Relaxed structures: R-3m PtTe(0001) on P-3c1 Mg4Nb2O9(0001)

7 cells of PtTe(0001) on 4 of Mg4Nb2O9(0001), with [5-4-10] along [11-20]; the film is strained by −1.9% and −1.9% in the plane and +2.8% along its normal. The learned potential PET-MAD placed the film on the substrate, for up to three pairs of terminations. DFT then relaxed up to 6 Å on each side of the interface, with the rest of the substrate held and the rest of the film rigid, and the same atoms of each slab alone.

The interface (48 Mg, 24 Nb, 108 O, 28 Pt and 28 Te atoms), relaxed in r2SCAN+rVV10:
236
Lattice="10.2757 0 0 -5.1378 8.899 0 0 0 48" pbc="T T F"
Mg -0.002 2.964 7.413
Mg 5.136 2.964 7.413
Mg -2.571 7.414 7.413
Mg 2.567 7.414 7.413
O 1.679 0.129 7.761
O 6.816 0.129 7.761
O 4.184 1.386 7.758
O 9.321 1.386 7.758
O 1.841 2.925 7.762
O 6.979 2.925 7.762
O -0.89 4.578 7.761
O 4.247 4.578 7.761
O 1.615 5.835 7.758
O 6.753 5.835 7.758
O -0.728 7.375 7.762
O 4.41 7.375 7.762
Nb 2.567 4.447 8.576
Nb 7.705 4.447 8.576
Nb -0.002 8.896 8.576
Nb 5.136 8.896 8.576
Mg 2.568 1.481 9.147
Mg 7.705 1.481 9.147
Mg -0.001 5.93 9.147
Mg 5.137 5.93 9.147
O 0.744 1.305 10.074
O 5.882 1.305 10.074
O -1.814 3.15 10.078
O 3.324 3.15 10.078
O 1.064 4.442 10.076
O 6.201 4.442 10.076
O -1.825 5.754 10.074
O 3.313 5.754 10.074
O -4.383 7.6 10.078
O 0.755 7.6 10.078
O -1.505 8.891 10.076
O 3.633 8.891 10.076
Mg -0.001 2.966 10.941
Mg 5.137 2.966 10.941
Mg -2.57 7.416 10.941
Mg 2.568 7.416 10.941
Nb 0 0 11.584
Nb 5.138 0 11.584
Nb -2.569 4.449 11.584
Nb 2.569 4.449 11.584
O -0.747 1.55 12.396
O 4.391 1.55 12.396
O 1.6 3.028 12.396
O 6.738 3.028 12.396
O -0.853 4.321 12.396
O 4.285 4.321 12.396
O -3.316 5.999 12.396
O 1.822 5.999 12.396
O -0.969 7.477 12.396
O 4.169 7.477 12.396
O -3.422 8.771 12.396
O 1.716 8.771 12.396
Mg 2.569 1.483 13.344
Mg 7.707 1.483 13.344
Mg 0 5.933 13.344
Mg 5.138 5.933 13.344
Mg 0 2.966 13.8
Mg 5.138 2.966 13.8
Mg -2.569 7.416 13.8
Mg 2.569 7.416 13.8
O 3.422 0.128 14.749
O 8.56 0.128 14.749
O 0.969 1.422 14.749
O 6.107 1.422 14.749
O 3.316 2.9 14.749
O 8.454 2.9 14.749
O 0.853 4.578 14.749
O 5.991 4.578 14.749
O -1.6 5.871 14.749
O 3.538 5.871 14.749
O 0.747 7.349 14.749
O 5.885 7.349 14.749
Nb 0 0 15.549
Nb 5.138 0 15.549
Nb -2.569 4.449 15.549
Nb 2.569 4.449 15.549
Mg 2.569 1.483 16.24
Mg 7.707 1.483 16.24
Mg 0 5.933 16.24
Mg 5.138 5.933 16.24
O 1.491 0 17.057
O 6.629 0 17.057
O -0.746 1.291 17.057
O 4.392 1.291 17.057
O 1.823 3.158 17.057
O 6.961 3.158 17.057
O -1.078 4.449 17.057
O 4.06 4.449 17.057
O -3.314 5.741 17.057
O 1.823 5.741 17.057
O -0.746 7.608 17.057
O 4.392 7.608 17.057
Mg 0 2.966 17.875
Mg 5.138 2.966 17.875
Mg -2.569 7.416 17.875
Mg 2.569 7.416 17.875
Nb 0 0 18.566
Nb 5.138 0 18.566
Nb -2.569 4.449 18.566
Nb 2.569 4.449 18.566
O 0.747 1.55 19.365
O 5.885 1.55 19.365
O -1.6 3.028 19.365
O 3.538 3.028 19.365
O 0.853 4.321 19.365
O 5.991 4.321 19.365
O -1.822 5.999 19.365
O 3.316 5.999 19.365
O -4.169 7.477 19.365
O 0.969 7.477 19.365
O -1.716 8.771 19.365
O 3.422 8.771 19.365
Mg 2.569 1.483 20.314
Mg 7.707 1.483 20.314
Mg 0 5.933 20.314
Mg 5.138 5.933 20.314
Mg 0 2.966 20.77
Mg 5.138 2.966 20.77
Mg -2.569 7.416 20.77
Mg 2.569 7.416 20.77
O 1.716 0.128 21.719
O 6.853 0.128 21.719
O 4.169 1.422 21.719
O 9.307 1.422 21.719
O 1.822 2.9 21.719
O 6.96 2.9 21.719
O -0.853 4.578 21.719
O 4.285 4.578 21.719
O 1.6 5.871 21.719
O 6.738 5.871 21.719
O -0.747 7.349 21.719
O 4.391 7.349 21.719
Nb 5.161 0.004 22.548
Nb -2.569 4.449 22.53
Nb 2.554 4.468 22.547
Nb 5.129 8.877 22.546
Mg 2.568 1.485 23.012
Mg 7.715 1.505 23.189
Mg -0.021 5.93 23.189
Mg 5.151 5.918 23.191
O 8.792 0.027 24.018
O 5.893 1.294 24.024
O -1.804 3.159 24.036
O 6.205 4.435 24.032
O 1.072 4.458 24.024
O 3.329 5.724 24.016
O -1.832 5.763 24.035
O 0.718 7.604 24.021
O 5.881 7.604 24.02
O 3.558 0.092 24.118
O 0.864 1.327 24.119
O 3.282 3.04 24.118
Mg -0.009 2.987 25.009
Mg 5.157 2.969 25.005
Mg -2.581 7.407 25.004
Mg 2.567 7.419 24.965
Nb -2.57 4.458 25.535
Mg 2.569 1.487 25.637
Nb 2.57 4.469 25.568
Nb 0.012 8.896 25.572
Nb 5.122 8.897 25.567
O 4.396 1.505 26.334
O 1.644 3.061 26.335
O 1.817 5.994 26.315
O 4.177 7.475 26.306
O -3.471 8.798 26.333
O 1.71 8.778 26.321
O -0.77 1.516 26.359
O 6.759 3.069 26.356
O -0.894 4.331 26.362
O 4.267 4.367 26.351
O -3.306 5.972 26.355
O -0.935 7.487 26.357
Mg 7.681 1.495 26.84
Mg 0.002 5.924 26.838
Mg 5.151 5.953 26.861
Te 0.291 2.16 29.503
Te 3.92 3.38 29.513
Te -1.956 8.509 29.49
Te 6.885 0.892 29.622
Te -2.66 4.684 29.568
Te 0.975 5.967 29.629
Te 4.683 7.221 29.602
Pt 1.004 0.05 30.827
Pt 4.635 1.278 30.832
Pt 1.736 3.827 30.844
Pt 5.383 5.063 30.835
Pt 8.38 2.582 30.859
Pt -1.249 6.418 30.86
Pt 2.47 7.656 30.875
Pt 2.463 1.728 32.348
Pt 9.078 0.463 32.373
Pt 6.14 2.976 32.354
Pt -0.468 4.299 32.365
Pt 3.203 5.531 32.37
Pt -3.451 6.812 32.352
Pt 0.256 8.085 32.373
Te -2.685 4.693 33.649
Te -1.963 8.491 33.645
Te 6.869 0.867 33.67
Te 0.265 2.165 33.658
Te 3.943 3.403 33.658
Te 1.006 5.966 33.68
Te 4.643 7.235 33.681
Te 0.868 0.059 36.474
Te 4.538 1.33 36.474
Te 8.207 2.601 36.474
Te 1.602 3.873 36.474
Te 5.271 5.144 36.474
Te -1.334 6.415 36.474
Te 2.335 7.686 36.474
Pt 8.941 0.481 37.781
Pt 2.336 1.752 37.781
Pt 6.005 3.023 37.781
Pt -0.6 4.295 37.781
Pt 3.07 5.566 37.781
Pt -3.536 6.837 37.781
Pt 0.134 8.108 37.781
Pt 6.74 0.904 39.296
Pt 0.134 2.175 39.296
Pt 3.804 3.447 39.296
Pt 7.474 4.718 39.296
Pt 0.868 5.989 39.296
Pt 4.538 7.26 39.296
Pt -2.068 8.532 39.296
Te 0.867 0.056 40.596
Te 4.537 1.328 40.596
Te 8.207 2.599 40.596
Te 1.601 3.87 40.596
Te 5.271 5.141 40.596
Te -1.335 6.413 40.596
Te 2.335 7.684 40.596

The strained slab of R-3m PtTe(0001) alone (28 Pt and 28 Te atoms), relaxed in r2SCAN+rVV10:
56
Lattice="10.2757 0 0 -5.1378 8.899 0 0 0 24" pbc="T T F"
Te 6.872 0.911 6.489
Te 0.266 2.182 6.489
Te 3.936 3.453 6.489
Te -2.67 4.725 6.489
Te 1 5.996 6.489
Te 4.67 7.267 6.489
Te -1.935 8.539 6.489
Pt 0.995 0.06 7.781
Pt 4.664 1.332 7.781
Pt 8.334 2.603 7.781
Pt 1.728 3.874 7.781
Pt 5.398 5.146 7.781
Pt -1.208 6.417 7.781
Pt 2.462 7.688 7.781
Pt 9.069 0.491 9.289
Pt 2.463 1.762 9.29
Pt 6.133 3.033 9.29
Pt -0.473 4.304 9.29
Pt 3.197 5.576 9.29
Pt -3.409 6.847 9.29
Pt 0.261 8.118 9.289
Te 6.867 0.906 10.59
Te 0.261 2.178 10.591
Te 3.931 3.449 10.591
Te -2.675 4.72 10.591
Te 0.995 5.991 10.591
Te 4.665 7.263 10.591
Te -1.941 8.534 10.591
Te 0.971 0.072 13.377
Te 4.64 1.343 13.377
Te 8.31 2.615 13.377
Te 1.704 3.886 13.377
Te 5.374 5.157 13.377
Te -1.231 6.429 13.377
Te 2.438 7.7 13.377
Pt 9.044 0.494 14.684
Pt 2.438 1.766 14.684
Pt 6.108 3.037 14.684
Pt -0.497 4.308 14.684
Pt 3.172 5.579 14.684
Pt -3.433 6.851 14.684
Pt 0.236 8.122 14.684
Pt 6.843 0.918 16.199
Pt 0.237 2.189 16.199
Pt 3.907 3.46 16.199
Pt -2.699 4.731 16.199
Pt 0.971 6.003 16.199
Pt 4.641 7.274 16.199
Pt -1.965 8.545 16.199
Te 0.97 0.07 17.5
Te 4.64 1.341 17.5
Te 8.31 2.612 17.5
Te 1.704 3.884 17.5
Te 5.374 5.155 17.5
Te -1.232 6.426 17.5
Te 2.438 7.697 17.5
